Relaxed structures from a DFT study of these cases:
- a Si vacancy with added 2 H near the interface of SiO2 on 4H-SiC(11-20)
- a Si vacancy near the interface of SiO2 on 4H-SiC(11-20)

They can include metastable forms and reference structures, such as a clean host or a free molecule. Learned potentials proposed many of the starting structures, and made any amorphous part.

A periodic cell (C80H6O57Si105, charge +2), relaxed in r2SCAN:
248
Lattice="10.6618 0 0 0 10.0772 0 0.455 0.5969 26.1351" pbc="T T T"
C 8.102 2.123 0.515
Si 2.808 0.172 0.606
C 2.824 2.089 0.578
Si 6.342 7.63 0.647
C 6.416 9.529 0.598
Si 8.123 0.225 0.701
Si 4.568 5.198 0.702
C 4.55 7.087 0.653
C 10.048 7.229 0.736
C 1.083 9.525 0.741
Si 1.019 2.641 0.752
Si 6.33 2.734 0.753
C 0.93 4.539 0.769
C 6.333 4.605 0.802
Si 9.918 5.359 0.77
Si 1.172 7.668 0.88
Si 5.449 0.161 2.148
Si 9.02 2.735 2.123
Si 0.123 0.179 2.221
C 5.461 2.047 2.249
Si 3.696 2.678 2.172
C 3.683 4.562 2.231
C 7.269 7.116 2.213
Si 3.722 7.721 2.238
Si 9.044 7.778 2.225
C 3.672 9.624 2.187
C 9.013 9.666 2.223
C 0.12 2.062 2.254
C 9.025 4.626 2.263
Si 1.909 5.17 2.273
Si 7.245 5.231 2.29
C 1.984 7.043 2.368
Si 2.804 0.175 3.738
Si 8.126 0.202 3.75
C 2.795 2.067 3.734
C 8.133 2.094 3.715
C 6.356 9.623 3.716
Si 1.015 2.687 3.783
Si 6.352 2.691 3.771
C 1.017 4.569 3.812
C 6.348 4.579 3.804
Si 4.576 5.207 3.768
Si 9.913 5.221 3.792
C 4.611 7.106 3.77
C 9.916 7.121 3.778
Si 1.037 7.726 3.817
Si 6.378 7.738 3.753
C 1.028 9.616 3.758
Si 0.134 0.175 5.3
Si 5.463 0.172 5.275
C 0.13 2.065 5.321
C 5.464 2.065 5.31
Si 3.686 2.691 5.282
Si 9.021 2.698 5.28
C 3.689 4.579 5.311
C 9.017 4.583 5.328
Si 1.917 5.21 5.327
Si 7.242 5.217 5.322
C 1.923 7.105 5.346
C 7.253 7.111 5.306
Si 3.701 7.73 5.3
Si 9.023 7.74 5.306
C 3.689 9.618 5.288
C 9.015 9.63 5.293
Si 2.799 0.172 6.828
Si 8.126 0.175 6.83
C 2.796 2.067 6.829
C 8.127 2.069 6.831
Si 6.351 2.693 6.846
Si 4.578 5.213 6.843
Si 9.924 5.222 6.844
C 4.585 7.106 6.841
C 9.917 7.112 6.85
Si 6.358 7.732 6.835
C 1.021 9.622 6.848
C 6.351 9.62 6.828
Si 1.021 2.691 6.853
C 1.026 4.58 6.867
C 6.353 4.581 6.859
Si 1.032 7.735 6.861
C 5.456 2.066 8.388
C 10.79 2.07 8.405
Si 3.678 2.689 8.368
Si 9.019 2.69 8.373
C 3.689 4.577 8.385
C 9.015 4.576 8.379
Si 1.916 5.215 8.395
Si 7.245 5.217 8.386
C 1.918 7.109 8.402
C 7.251 7.109 8.382
Si 3.695 7.73 8.37
Si 9.024 7.733 8.376
C 3.682 9.617 8.377
C 9.015 9.62 8.375
Si 5.456 10.247 8.368
Si 10.793 10.254 8.383
C 2.786 2.062 9.905
C 8.108 2.055 9.901
Si 1.014 2.694 9.947
Si 6.335 2.688 9.932
C 1.036 4.582 9.948
C 6.348 4.573 9.915
Si 4.574 5.211 9.92
Si 9.941 5.232 9.918
C 4.589 7.1 9.903
C 9.926 7.113 9.922
Si 1.04 7.74 9.932
Si 6.36 7.732 9.909
C 1.01 9.628 9.936
C 6.337 9.618 9.918
Si 2.791 10.247 9.915
Si 8.11 10.239 9.9
C 8.879 4.491 11.233
Si 3.666 2.681 11.434
Si 3.715 7.718 11.435
Si 9.032 7.741 11.434
C 5.444 2.069 11.484
C 10.775 2.091 11.52
Si 8.996 2.659 11.467
C 3.712 4.563 11.46
Si 1.958 5.214 11.47
Si 7.21 5.23 11.482
C 1.939 7.108 11.462
C 7.271 7.114 11.453
C 3.675 9.606 11.46
C 8.997 9.644 11.456
Si 5.439 10.254 11.459
Si 10.778 10.265 11.471
C 2.737 2.031 12.926
C 4.648 7.042 12.916
C 8.072 2.05 12.998
Si 6.318 2.696 13.041
C 6.365 4.578 13.037
H 10.869 5.043 13.046
Si 4.588 5.163 13.019
C 9.966 7.404 13.025
Si 1.133 7.724 13.032
Si 6.378 7.751 12.973
C 0.975 9.637 13.026
C 6.296 9.636 12.998
Si 2.78 10.228 13
Si 8.065 10.234 12.991
Si 1.02 2.732 13.078
C 1.212 4.612 13.062
H 9.287 4.973 13.544
Si 3.867 7.688 14.424
Si 3.563 2.597 14.461
Si 8.954 2.728 14.456
C 8.962 4.602 14.521
Si 7.241 5.308 14.545
C 7.248 7.172 14.526
C 3.715 9.53 14.501
C 8.968 9.594 14.485
Si 10.688 10.226 14.541
C 5.359 2.043 14.587
C 10.713 2.056 14.602
C 3.741 4.495 14.613
Si 2.031 5.325 14.63
C 2.088 7.211 14.56
Si 9 7.713 14.591
Si 5.449 10.226 14.602
H 8.446 9.937 15.39
H 2.868 2.08 15.654
O 0.956 5.042 15.808
O 4.754 7.272 15.761
O 3.05 9.497 15.817
O 5.487 2.692 15.885
O 6.401 5.026 15.906
Si 10.018 5.308 15.905
O 9.717 6.924 15.86
O 0.55 9.458 15.875
O 6.197 9.475 15.855
O 8.442 2.326 15.973
O 0.327 2.427 15.998
Si 4.971 4.278 16.037
Si 6.285 7.83 16.02
Si 1.785 8.412 15.998
Si 9.668 2.797 16.966
O 9.586 4.422 17.199
O 6.951 7.484 17.448
O 1.655 7.594 17.363
O 4.311 4.591 17.453
O 9.675 2.058 18.357
Si 7.167 8.125 18.948
Si 4.536 4.256 19.021
Si 1.733 7.779 18.975
O 8.613 8.868 18.977
O 5.852 9.056 19.142
O 3.319 8.005 19.213
O 4.009 2.776 19.293
O 6.11 4.316 19.353
O 0.636 8.913 19.356
O 3.677 10.402 19.63
Si 9.303 2.1 19.935
O 3.729 5.29 19.928
O 1.392 6.461 19.854
Si 4.404 9.008 19.861
Si 9.84 9.198 20.011
O 7.75 2.436 20.15
O 1.699 1.998 20.244
O 7.193 7.084 20.171
Si 3.286 1.723 20.253
O 9.687 0.649 20.48
Si 6.866 3.686 20.646
O 10.153 3.2 20.748
Si 2.45 5.691 20.826
Si 0.979 2.97 21.316
O 7.738 4.849 21.33
O 1.725 4.395 21.437
O 9.726 8.377 21.389
O 4.608 8.628 21.415
Si 7.175 6.331 21.606
O 5.79 3.239 21.742
O 3.702 1.766 21.811
O 3.013 6.607 22.042
O 5.657 6.333 22.18
Si 4.414 7.351 22.389
Si 4.992 2.198 22.66
O 1.003 2.277 22.793
O 8.113 6.98 22.755
Si 8.99 8.334 22.817
O 5.899 0.915 22.975
O 7.998 9.565 23.135
Si 7.192 0.656 23.902
O 8.08 2.019 23.924
O 4.423 7.889 23.912
O 4.542 2.892 24.04
O 10.043 3.779 24.047
O 10.14 8.269 23.966
Si 0.856 3.126 24.155
O 2.22 4.016 24.34
O 7.587 4.559 24.427
Si 8.643 3.305 24.725
Si 3.64 3.67 25.106
Si 3.965 8.356 25.368
Si 10.3 8.973 25.397
O 6.48 10.475 25.374
O 4.314 5.1 25.523
Si 7.765 5.8 25.484
O 7.45 7.426 25.458
O 0.973 9.96 25.535
O 3.872 9.996 25.475
O 9.165 10.122 25.526
O 0.755 2.449 25.634
H 6.015 2.876 25.731
O 9.373 5.658 25.675
O 2.474 7.75 25.701
H 1.909 5.53 26.03

A periodic cell (C80H6O57Si105, charge +2), relaxed in r2SCAN:
248
Lattice="10.6618 0 0 0 10.0772 0 0.455 0.5969 26.1351" pbc="T T T"
C 8.098 2.12 0.513
Si 2.805 0.17 0.606
C 2.821 2.087 0.577
Si 6.338 7.627 0.647
C 6.412 9.527 0.597
Si 8.12 0.223 0.701
Si 4.565 5.196 0.701
C 4.546 7.086 0.654
C 10.045 7.228 0.735
C 1.08 9.523 0.741
Si 1.016 2.64 0.751
Si 6.326 2.731 0.752
C 0.927 4.538 0.768
C 6.33 4.603 0.8
Si 9.913 5.357 0.765
Si 1.168 7.667 0.88
Si 5.446 0.159 2.149
Si 9.016 2.734 2.121
Si 0.119 0.177 2.221
C 5.457 2.046 2.248
Si 3.693 2.676 2.17
C 3.679 4.56 2.231
C 7.266 7.115 2.212
Si 3.718 7.72 2.239
Si 9.041 7.776 2.225
C 3.669 9.624 2.186
C 9.01 9.665 2.223
C 0.116 2.061 2.253
C 9.021 4.625 2.255
Si 1.905 5.169 2.271
Si 7.241 5.229 2.288
C 1.98 7.041 2.367
Si 2.801 0.175 3.74
C 2.792 2.066 3.735
C 8.129 2.092 3.713
C 6.354 9.621 3.716
Si 8.122 0.201 3.75
Si 1.012 2.686 3.782
Si 6.348 2.689 3.769
C 1.012 4.567 3.81
C 6.343 4.577 3.803
Si 4.572 5.207 3.767
Si 9.906 5.218 3.787
C 4.608 7.105 3.769
C 9.913 7.119 3.776
Si 1.034 7.724 3.817
Si 6.376 7.736 3.754
C 1.027 9.614 3.757
Si 0.131 0.174 5.302
Si 5.461 0.171 5.276
C 0.126 2.063 5.321
C 5.461 2.063 5.309
Si 3.683 2.689 5.281
Si 9.016 2.699 5.277
C 3.684 4.578 5.311
C 9.014 4.583 5.315
Si 1.912 5.21 5.325
Si 7.239 5.214 5.319
C 1.922 7.103 5.344
C 7.252 7.109 5.304
Si 3.699 7.729 5.3
Si 9.022 7.738 5.306
C 3.688 9.618 5.288
C 9.014 9.628 5.293
Si 2.799 0.172 6.83
Si 8.126 0.176 6.831
C 2.794 2.066 6.831
C 8.124 2.067 6.831
Si 6.349 2.692 6.843
Si 4.577 5.212 6.841
Si 9.908 5.215 6.835
C 4.585 7.105 6.84
C 9.915 7.109 6.847
Si 6.359 7.732 6.835
C 1.021 9.62 6.847
C 6.352 9.619 6.828
Si 1.019 2.693 6.852
C 1.019 4.579 6.866
C 6.349 4.579 6.859
Si 1.029 7.732 6.86
C 5.457 2.066 8.391
C 10.788 2.07 8.406
Si 3.681 2.691 8.367
Si 9.014 2.693 8.369
C 3.685 4.579 8.386
C 9.015 4.579 8.364
Si 1.915 5.215 8.391
Si 7.242 5.215 8.381
C 1.921 7.11 8.399
C 7.252 7.107 8.379
Si 3.698 7.731 8.369
Si 9.026 7.732 8.376
C 3.686 9.618 8.377
C 9.017 9.619 8.376
Si 5.46 10.249 8.37
Si 10.792 10.254 8.385
C 2.788 2.064 9.908
C 8.116 2.058 9.918
Si 1.017 2.697 9.946
Si 6.341 2.692 9.929
C 1.025 4.583 9.941
C 6.347 4.578 9.934
Si 4.578 5.216 9.911
Si 9.91 5.212 9.879
C 4.597 7.103 9.902
C 9.929 7.104 9.918
Si 1.036 7.74 9.926
Si 6.371 7.731 9.911
C 1.017 9.629 9.935
C 6.346 9.619 9.919
Si 2.796 10.248 9.915
Si 8.118 10.246 9.905
C 8.98 4.546 11.345
Si 3.668 2.685 11.433
Si 3.724 7.721 11.433
Si 9.052 7.733 11.443
C 5.448 2.074 11.489
C 10.778 2.091 11.524
Si 8.996 2.682 11.452
C 3.708 4.564 11.476
Si 1.921 5.243 11.457
Si 7.241 5.216 11.463
C 1.946 7.119 11.461
C 7.285 7.11 11.453
C 3.685 9.61 11.462
C 9.011 9.638 11.459
Si 5.451 10.257 11.462
Si 10.79 10.262 11.476
H 9.581 4.943 12.163
C 2.752 2.036 12.938
C 4.661 7.048 12.916
C 8.088 2.058 13.008
Si 6.333 2.703 13.041
C 6.388 4.583 13.038
Si 4.609 5.172 13.026
C 9.987 7.353 13.034
Si 1.132 7.724 13.034
Si 6.4 7.749 12.97
C 0.999 9.633 13.026
C 6.313 9.638 12.999
Si 2.789 10.227 13.003
Si 8.087 10.238 12.995
Si 1.003 2.729 13.083
C 1.346 4.574 13.082
H 9.456 5.018 13.693
Si 3.885 7.691 14.426
Si 3.574 2.615 14.467
Si 8.966 2.737 14.475
Si 7.275 5.312 14.545
C 7.269 7.174 14.528
C 3.731 9.537 14.507
C 8.987 9.589 14.489
Si 10.709 10.221 14.54
C 5.367 2.047 14.595
C 10.721 2.05 14.62
C 3.763 4.509 14.617
C 8.999 4.602 14.586
C 2.104 7.224 14.566
Si 9.03 7.703 14.594
Si 5.471 10.229 14.603
Si 2.039 5.355 14.663
H 8.475 9.945 15.394
H 2.874 2.108 15.662
O 0.972 5.049 15.837
O 4.773 7.276 15.761
O 3.071 9.508 15.819
O 5.513 2.697 15.885
O 6.431 5.026 15.909
O 9.73 6.926 15.887
O 0.57 9.468 15.882
O 6.215 9.477 15.857
O 8.459 2.332 15.995
O 0.342 2.423 16.006
Si 4.999 4.288 16.043
Si 10.029 5.309 15.969
Si 6.307 7.831 16.019
Si 1.803 8.422 16.005
Si 9.688 2.793 16.989
O 9.635 4.412 17.27
O 1.673 7.603 17.368
O 4.33 4.595 17.455
O 6.963 7.485 17.452
O 9.694 2.024 18.365
Si 4.545 4.253 19.023
Si 1.741 7.781 18.982
Si 7.174 8.125 18.952
O 8.62 8.87 18.984
O 5.859 9.055 19.145
O 3.326 8.002 19.227
O 4.019 2.771 19.285
O 6.117 4.316 19.36
O 0.642 8.914 19.363
O 3.682 10.4 19.633
Si 9.312 2.089 19.941
O 3.729 5.283 19.928
O 1.395 6.459 19.853
Si 4.412 9.007 19.868
Si 9.845 9.195 20.02
O 7.758 2.434 20.144
Si 3.292 1.724 20.25
O 1.706 2.002 20.24
O 7.198 7.082 20.174
O 9.69 0.642 20.503
Si 6.877 3.682 20.648
O 10.157 3.196 20.748
Si 2.452 5.689 20.826
Si 0.984 2.969 21.316
O 7.746 4.847 21.332
O 1.725 4.396 21.44
O 9.729 8.365 21.392
O 4.618 8.629 21.422
Si 7.178 6.327 21.608
O 5.802 3.232 21.744
O 3.706 1.773 21.808
O 3.017 6.608 22.039
O 5.658 6.328 22.179
Si 4.418 7.349 22.391
Si 4.995 2.197 22.662
O 1.007 2.274 22.792
O 8.112 6.976 22.761
Si 8.99 8.329 22.819
O 5.895 0.909 22.978
O 7.996 9.56 23.134
Si 7.19 0.651 23.902
O 8.076 2.015 23.922
O 4.424 7.884 23.914
O 4.541 2.894 24.038
O 10.04 3.773 24.043
O 10.14 8.268 23.968
Si 0.854 3.123 24.154
O 2.217 4.015 24.339
O 7.583 4.555 24.425
Si 8.64 3.301 24.723
Si 3.637 3.669 25.105
Si 3.961 8.354 25.369
Si 10.298 8.973 25.398
O 6.477 10.473 25.375
O 4.31 5.099 25.522
Si 7.762 5.798 25.48
O 7.445 7.424 25.457
O 0.968 9.96 25.535
O 3.869 9.994 25.474
O 9.16 10.12 25.525
O 0.752 2.448 25.633
H 6.011 2.873 25.729
O 9.371 5.659 25.666
O 2.47 7.75 25.7
H 1.907 5.529 26.029

A periodic cell (C80H6O57Si105), relaxed in r2SCAN:
248
Lattice="10.6618 0 0 0 10.0772 0 0.455 0.5969 26.1351" pbc="T T T"
C 8.103 2.115 0.512
Si 2.805 0.157 0.613
C 2.825 2.079 0.577
C 6.419 9.52 0.607
Si 8.12 0.213 0.704
Si 4.572 5.19 0.71
C 4.552 7.079 0.654
C 10.05 7.223 0.732
Si 6.343 7.625 0.653
C 1.086 9.515 0.748
Si 1.021 2.635 0.761
Si 6.33 2.725 0.758
C 0.933 4.532 0.768
C 6.337 4.597 0.803
Si 9.921 5.354 0.771
Si 1.175 7.671 0.88
Si 9.021 2.731 2.126
Si 0.126 0.173 2.216
Si 5.448 0.151 2.153
C 5.462 2.04 2.248
Si 3.698 2.67 2.177
C 3.684 4.554 2.23
C 7.27 7.109 2.212
Si 3.719 7.714 2.243
Si 9.047 7.773 2.224
C 3.675 9.618 2.188
C 9.014 9.66 2.219
C 0.12 2.057 2.254
C 9.027 4.622 2.254
Si 1.911 5.164 2.278
Si 7.249 5.225 2.296
C 1.983 7.035 2.364
Si 2.801 0.169 3.741
Si 8.128 0.196 3.749
C 2.794 2.061 3.732
C 8.133 2.089 3.71
C 6.357 9.617 3.717
Si 1.012 2.682 3.786
Si 6.351 2.683 3.773
C 1.016 4.564 3.808
C 6.348 4.574 3.802
Si 4.577 5.201 3.773
Si 9.909 5.214 3.792
C 4.612 7.101 3.768
C 9.915 7.116 3.774
Si 1.036 7.721 3.816
Si 6.379 7.733 3.757
C 1.027 9.611 3.757
Si 0.134 0.17 5.302
Si 5.464 0.168 5.278
C 0.128 2.061 5.319
C 5.463 2.061 5.307
Si 3.684 2.685 5.285
Si 9.016 2.694 5.281
C 3.687 4.575 5.308
C 9.017 4.581 5.313
Si 1.913 5.205 5.33
Si 7.241 5.209 5.325
C 1.922 7.101 5.341
C 7.253 7.106 5.303
Si 3.7 7.726 5.303
Si 9.024 7.735 5.308
C 3.688 9.615 5.286
C 9.014 9.626 5.291
Si 2.799 0.17 6.832
Si 8.128 0.172 6.833
C 2.794 2.065 6.828
C 8.125 2.066 6.827
Si 6.347 2.687 6.847
Si 4.576 5.208 6.846
Si 9.908 5.209 6.841
C 4.585 7.103 6.837
C 9.915 7.106 6.844
Si 6.36 7.728 6.838
C 1.021 9.618 6.845
C 6.351 9.616 6.826
Si 1.016 2.689 6.857
C 1.021 4.577 6.863
C 6.35 4.577 6.856
Si 1.03 7.73 6.863
C 5.456 2.064 8.387
C 10.788 2.069 8.403
Si 3.678 2.689 8.371
Si 9.01 2.688 8.375
C 3.684 4.578 8.383
C 9.018 4.576 8.361
Si 1.911 5.211 8.399
Si 7.243 5.208 8.386
C 1.921 7.108 8.396
C 7.253 7.104 8.376
Si 3.697 7.729 8.373
Si 9.028 7.728 8.381
C 3.685 9.617 8.374
C 9.016 9.615 8.373
Si 5.461 10.246 8.373
Si 10.792 10.252 8.388
C 8.112 2.049 9.912
C 2.786 2.066 9.905
Si 6.339 2.687 9.933
C 1.024 4.584 9.943
C 6.347 4.575 9.925
Si 4.58 5.21 9.915
Si 9.908 5.203 9.888
C 4.597 7.103 9.898
C 9.928 7.098 9.914
Si 1.036 7.738 9.931
Si 6.372 7.728 9.914
C 1.014 9.629 9.932
C 6.346 9.616 9.917
Si 2.793 10.25 9.917
Si 8.122 10.237 9.91
Si 1.012 2.697 9.952
C 8.965 4.532 11.341
Si 3.665 2.694 11.437
C 7.286 7.103 11.447
Si 3.718 7.725 11.43
C 5.444 2.074 11.484
C 10.769 2.092 11.517
Si 8.988 2.672 11.45
C 3.703 4.574 11.459
Si 1.92 5.245 11.473
Si 7.235 5.207 11.459
C 1.948 7.126 11.455
Si 9.066 7.708 11.461
C 3.684 9.616 11.457
C 9.013 9.62 11.456
Si 5.448 10.258 11.458
Si 10.789 10.262 11.482
H 9.562 4.915 12.163
C 2.733 2.058 12.924
C 4.656 7.048 12.909
C 8.083 2.045 13.002
Si 6.33 2.696 13.044
C 6.377 4.579 13.033
Si 4.596 5.168 13.015
C 10.007 7.258 13.024
Si 1.11 7.733 13.024
Si 6.395 7.742 12.962
C 1.013 9.635 13.018
C 6.309 9.633 12.992
Si 2.775 10.248 12.996
Si 8.087 10.223 12.99
Si 0.99 2.761 13.077
C 1.268 4.628 13.077
H 9.434 4.987 13.707
Si 3.873 7.698 14.412
Si 3.568 2.615 14.45
Si 8.956 2.716 14.473
Si 7.259 5.303 14.538
C 7.27 7.164 14.515
C 3.729 9.541 14.491
C 8.994 9.556 14.472
Si 10.703 10.221 14.518
C 10.712 2.046 14.599
C 5.356 2.051 14.574
C 3.742 4.514 14.611
C 8.97 4.576 14.597
Si 2.009 5.358 14.632
C 2.097 7.229 14.557
Si 9.04 7.678 14.556
Si 5.458 10.235 14.588
H 8.493 9.918 15.379
H 2.87 2.103 15.645
O 0.964 5.056 15.838
O 4.769 7.287 15.751
O 3.067 9.509 15.816
O 6.213 9.482 15.844
O 5.491 2.705 15.887
O 6.406 5.042 15.907
O 9.712 6.913 15.884
O 0.565 9.478 15.876
O 8.457 2.302 16.002
O 0.343 2.426 16.002
Si 4.98 4.287 16.018
Si 10.018 5.297 15.953
Si 6.308 7.834 15.986
Si 1.797 8.43 15.976
Si 9.694 2.785 16.969
O 9.632 4.402 17.269
O 4.324 4.601 17.448
O 6.951 7.5 17.441
O 1.672 7.624 17.359
O 9.703 2.026 18.362
Si 7.171 8.132 18.931
Si 4.548 4.258 19.003
Si 1.742 7.788 18.961
O 8.618 8.876 18.986
O 3.327 8.003 19.231
O 5.862 9.069 19.156
O 4.03 2.774 19.289
O 6.118 4.32 19.357
O 0.646 8.918 19.372
O 3.675 10.402 19.635
O 1.4 6.464 19.839
Si 9.318 2.095 19.927
O 3.735 5.279 19.927
Si 4.411 9.012 19.865
Si 9.846 9.202 20.017
O 7.764 2.44 20.144
Si 3.299 1.731 20.25
O 1.713 2.012 20.244
O 7.195 7.086 20.157
O 9.692 0.649 20.501
Si 6.878 3.687 20.642
O 10.16 3.199 20.747
Si 2.455 5.697 20.812
Si 0.986 2.978 21.317
O 7.745 4.856 21.324
O 1.722 4.408 21.434
O 9.731 8.374 21.391
O 4.613 8.639 21.423
Si 7.176 6.338 21.592
O 5.809 3.236 21.744
O 3.716 1.774 21.807
O 3.016 6.615 22.029
O 5.656 6.336 22.165
Si 4.417 7.356 22.389
Si 5.004 2.2 22.665
O 8.108 6.986 22.744
O 1.014 2.282 22.79
Si 8.99 8.336 22.82
O 5.906 0.915 22.978
O 7.997 9.568 23.125
Si 7.198 0.654 23.914
O 8.082 2.02 23.919
O 4.423 7.882 23.912
O 4.544 2.897 24.035
O 10.045 3.768 24.043
O 10.136 8.268 23.966
Si 0.861 3.123 24.161
O 2.227 4.011 24.335
O 7.593 4.556 24.426
Si 8.646 3.298 24.736
Si 3.643 3.663 25.117
Si 3.967 8.348 25.377
Si 10.305 8.976 25.401
O 6.478 10.467 25.373
O 4.318 5.094 25.524
Si 7.769 5.793 25.493
O 7.449 7.417 25.458
O 0.972 9.952 25.52
O 3.875 9.988 25.474
O 9.152 10.112 25.518
O 0.759 2.446 25.634
H 6.015 2.88 25.731
O 9.379 5.652 25.668
O 2.477 7.741 25.698
H 1.916 5.525 26.033

A periodic cell (C80H6O57Si105, charge -2), relaxed in r2SCAN:
248
Lattice="10.6618 0 0 0 10.0772 0 0.455 0.5969 26.1351" pbc="T T T"
C 8.102 2.115 0.512
Si 2.804 0.155 0.618
C 2.822 2.079 0.578
C 6.418 9.52 0.61
Si 8.119 0.211 0.71
Si 4.57 5.189 0.716
C 4.551 7.079 0.651
C 10.048 7.223 0.731
Si 6.343 7.624 0.659
C 1.085 9.515 0.749
Si 1.018 2.635 0.767
Si 6.328 2.725 0.764
C 0.931 4.532 0.768
C 6.336 4.598 0.804
Si 9.918 5.353 0.778
Si 1.173 7.67 0.884
Si 9.018 2.731 2.136
Si 0.125 0.172 2.224
Si 5.447 0.15 2.161
C 5.459 2.039 2.246
Si 3.694 2.669 2.185
C 3.683 4.553 2.228
C 7.269 7.108 2.211
Si 3.718 7.713 2.25
Si 9.046 7.772 2.232
C 3.673 9.617 2.186
C 9.013 9.659 2.218
C 0.117 2.056 2.253
C 9.025 4.622 2.253
Si 1.909 5.163 2.287
Si 7.247 5.224 2.304
C 1.981 7.034 2.362
Si 2.799 0.168 3.749
C 2.791 2.06 3.729
C 8.13 2.089 3.707
C 6.355 9.616 3.714
Si 8.127 0.196 3.758
Si 1.009 2.682 3.796
Si 6.348 2.683 3.782
C 1.015 4.563 3.807
C 6.346 4.573 3.8
Si 4.575 5.199 3.782
Si 9.907 5.213 3.802
C 4.61 7.1 3.766
C 9.914 7.116 3.771
Si 1.034 7.72 3.825
Si 6.378 7.732 3.766
C 1.026 9.61 3.755
Si 0.131 0.17 5.313
Si 5.463 0.168 5.289
C 0.125 2.06 5.316
C 5.46 2.06 5.303
Si 3.681 2.684 5.296
Si 9.013 2.696 5.295
C 3.684 4.574 5.305
C 9.015 4.582 5.31
Si 1.909 5.203 5.345
Si 7.24 5.207 5.337
C 1.92 7.1 5.339
C 7.251 7.105 5.299
Si 3.698 7.724 5.313
Si 9.023 7.734 5.319
C 3.687 9.614 5.282
C 9.011 9.626 5.288
Si 2.795 0.17 6.842
Si 8.127 0.174 6.846
C 2.79 2.063 6.823
C 8.123 2.067 6.824
C 4.582 7.101 6.833
C 9.913 7.106 6.84
Si 6.359 7.726 6.85
C 1.018 9.617 6.842
C 6.35 9.615 6.822
Si 1.012 2.69 6.872
Si 6.347 2.689 6.859
C 1.018 4.577 6.862
C 6.348 4.577 6.852
Si 4.573 5.205 6.86
Si 9.904 5.207 6.863
Si 1.025 7.727 6.876
C 5.453 2.064 8.381
C 10.786 2.068 8.4
Si 3.675 2.691 8.382
Si 9.008 2.702 8.396
C 3.672 4.577 8.374
C 9.026 4.585 8.365
Si 1.897 5.205 8.425
Si 7.251 5.202 8.404
C 1.913 7.105 8.394
C 7.249 7.102 8.37
Si 3.688 7.724 8.383
Si 9.027 7.723 8.397
C 3.681 9.614 8.368
C 9.014 9.613 8.368
Si 5.457 10.248 8.382
Si 10.787 10.254 8.4
C 8.113 2.05 9.907
C 2.785 2.062 9.899
Si 6.35 2.699 9.937
C 6.332 4.583 9.91
Si 4.579 5.199 9.921
C 4.587 7.098 9.889
C 9.918 7.104 9.916
Si 1.024 7.725 9.946
Si 6.363 7.723 9.919
C 1.011 9.624 9.929
C 6.343 9.613 9.908
Si 2.787 10.248 9.924
Si 8.119 10.256 9.914
Si 1.006 2.707 9.969
C 1.022 4.583 9.951
Si 9.887 5.19 9.987
Si 3.669 2.695 11.442
C 8.953 4.547 11.367
C 3.707 4.571 11.437
C 7.275 7.106 11.433
Si 3.697 7.709 11.428
C 3.682 9.602 11.447
C 9.004 9.635 11.439
C 5.448 2.069 11.473
C 10.773 2.098 11.513
Si 9.004 2.756 11.461
Si 1.901 5.197 11.541
Si 7.29 5.189 11.455
C 1.931 7.109 11.458
Si 9.047 7.745 11.456
Si 5.443 10.257 11.454
Si 10.781 10.285 11.482
C 2.744 2.031 12.914
H 10.037 6.146 12.897
C 4.649 7.037 12.897
Si 6.385 7.734 12.944
C 8.085 2.046 12.994
Si 6.34 2.697 13.036
C 6.374 4.576 13.021
Si 4.595 5.152 12.999
C 9.961 7.231 13
Si 1.082 7.759 13.011
C 1.014 9.639 13.008
C 6.307 9.629 12.983
Si 2.773 10.249 12.988
Si 8.087 10.237 12.977
Si 1.022 2.813 13.067
C 1.214 4.609 13.084
H 9.363 4.8 13.553
Si 3.571 2.615 14.427
Si 3.855 7.678 14.393
Si 8.964 2.708 14.459
Si 7.275 5.292 14.51
C 2.08 7.213 14.532
C 7.264 7.161 14.498
Si 9.027 7.713 14.524
C 3.731 9.522 14.478
C 8.988 9.571 14.468
Si 10.704 10.234 14.504
C 5.361 2.043 14.568
C 10.725 2.046 14.584
C 3.758 4.51 14.612
C 8.975 4.559 14.552
Si 1.984 5.307 14.559
Si 5.453 10.228 14.574
H 8.498 9.974 15.361
H 2.889 2.099 15.633
O 4.757 7.273 15.743
O 0.99 5.068 15.846
O 9.712 6.918 15.841
O 3.059 9.491 15.807
O 6.203 9.47 15.839
O 5.519 2.701 15.88
O 6.43 5.047 15.901
Si 10.041 5.301 15.874
Si 1.784 8.413 15.932
O 0.559 9.472 15.866
O 8.467 2.285 16.001
O 0.354 2.427 16.007
Si 5.004 4.285 15.98
Si 6.296 7.82 15.951
Si 9.701 2.813 16.936
O 9.623 4.429 17.217
O 1.672 7.631 17.347
O 4.362 4.592 17.437
O 6.929 7.503 17.434
O 9.701 2.084 18.36
Si 1.743 7.785 18.933
Si 7.165 8.135 18.904
Si 4.567 4.253 18.978
O 8.613 8.881 18.985
O 3.329 7.991 19.238
O 5.864 9.081 19.169
O 4.074 2.762 19.293
O 6.129 4.332 19.379
O 0.652 8.914 19.375
O 3.653 10.395 19.64
O 1.403 6.465 19.828
Si 9.324 2.115 19.913
O 3.735 5.255 19.917
Si 4.407 9.011 19.857
Si 9.849 9.212 19.999
O 7.194 7.095 20.147
Si 3.311 1.737 20.24
O 1.729 2.041 20.24
O 7.77 2.442 20.18
O 9.706 0.663 20.476
Si 6.885 3.695 20.656
O 10.162 3.205 20.762
Si 2.462 5.699 20.792
Si 0.992 2.993 21.316
O 7.752 4.868 21.336
O 1.721 4.425 21.442
O 9.735 8.399 21.388
O 4.609 8.65 21.423
Si 7.18 6.353 21.58
O 3.728 1.775 21.801
O 5.819 3.252 21.77
O 3.025 6.615 22.014
O 5.662 6.351 22.163
Si 4.416 7.365 22.382
Si 5.007 2.206 22.668
O 8.111 7.003 22.733
O 1.026 2.291 22.789
Si 8.994 8.351 22.812
O 5.908 0.921 22.982
O 7.999 9.58 23.123
Si 7.2 0.661 23.919
O 8.083 2.027 23.92
O 4.414 7.885 23.909
O 4.532 2.891 24.039
O 10.046 3.768 24.042
O 10.136 8.277 23.963
Si 0.864 3.128 24.162
O 2.228 4.019 24.337
O 7.597 4.561 24.426
Si 8.648 3.302 24.745
Si 3.64 3.662 25.125
Si 3.964 8.348 25.379
Si 10.303 8.978 25.405
O 6.478 10.47 25.373
O 4.321 5.093 25.522
Si 7.768 5.793 25.5
O 7.447 7.418 25.456
O 0.967 9.955 25.518
O 3.871 9.988 25.473
O 9.148 10.113 25.517
O 0.762 2.449 25.631
H 6.017 2.888 25.73
O 9.38 5.654 25.667
O 2.472 7.744 25.695
H 1.914 5.526 26.035
